Relaxed surfaces of SnLi2F6 (P-31m)

Miller indices refer to the conventional cell with roughly a = 5.2 Å, c = 4.6 Å. A slab's termination, or an adsorbate's site, needn't be the most stable one. Unless it was free, the lattice is the bulk crystal's, which may come from another functional.

A (0001) slab (18 F, 6 Li and 3 Sn atoms), relaxed in r2SCAN+rVV10:
27
Lattice="5.2837 0 0 -2.6418 4.5758 0 0 0 25.1084" pbc="T T F"
F 3.568 0 7.131
F 0.858 1.486 7.131
F -1.784 3.09 7.131
Sn 0 0 8.106
Li 2.642 1.525 8.152
Li 0 3.051 8.152
F 1.704 0 9.113
F -0.852 1.476 9.113
F 1.79 3.1 9.113
F 3.573 0 11.564
F 0.855 1.482 11.564
F -1.786 3.094 11.564
Sn 0 0 12.554
Li 2.642 1.525 12.554
Li 0 3.051 12.554
F 1.711 0 13.544
F -0.855 1.482 13.544
F 1.786 3.094 13.544
F 3.58 0 15.995
F 0.852 1.476 15.995
F -1.79 3.1 15.995
Sn 0 0 17.002
Li 2.642 1.525 16.956
Li 0 3.051 16.956
F 1.716 0 17.977
F -0.858 1.486 17.977
F 1.784 3.09 17.977

A (0001) slab (30 F, 10 Li and 5 Sn atoms), relaxed in r2SCAN+rVV10 with the first 15 atoms held:
45
Lattice="5.2837 0 0 -2.6418 4.5758 0 0 0 33.9539" pbc="T T F"
F 1.712 0 13.546
F -0.856 1.483 13.546
F 1.786 3.093 13.546
F 3.572 0 15.986
F 0.856 1.483 15.986
F -1.786 3.093 15.986
Sn 0 0 16.977
Li 2.642 1.525 16.977
Li 0 3.051 16.977
F 1.712 0 17.968
F -0.856 1.483 17.968
F 1.786 3.093 17.968
F 3.572 0 20.408
F 0.856 1.483 20.408
F -1.786 3.093 20.408
F 3.568 0 7.133
F 0.858 1.486 7.133
F -1.784 3.09 7.133
Sn 0 0 8.108
Li 2.642 1.525 8.153
Li 0 3.051 8.153
F 1.704 0 9.115
F -0.852 1.476 9.115
F 1.79 3.1 9.115
F 3.573 0 11.566
F 0.855 1.481 11.566
F -1.787 3.094 11.566
Sn 0 0 12.557
Li 2.642 1.525 12.556
Li 0 3.051 12.556
Sn 0 0 21.397
Li 2.642 1.525 21.398
Li 0 3.051 21.398
F 1.711 0 22.388
F -0.855 1.481 22.388
F 1.787 3.094 22.388
F 3.579 0 24.839
F 0.852 1.476 24.839
F -1.79 3.1 24.839
Sn 0 0 25.846
Li 2.642 1.525 25.801
Li 0 3.051 25.801
F 1.716 0 26.821
F -0.858 1.486 26.821
F 1.784 3.09 26.821
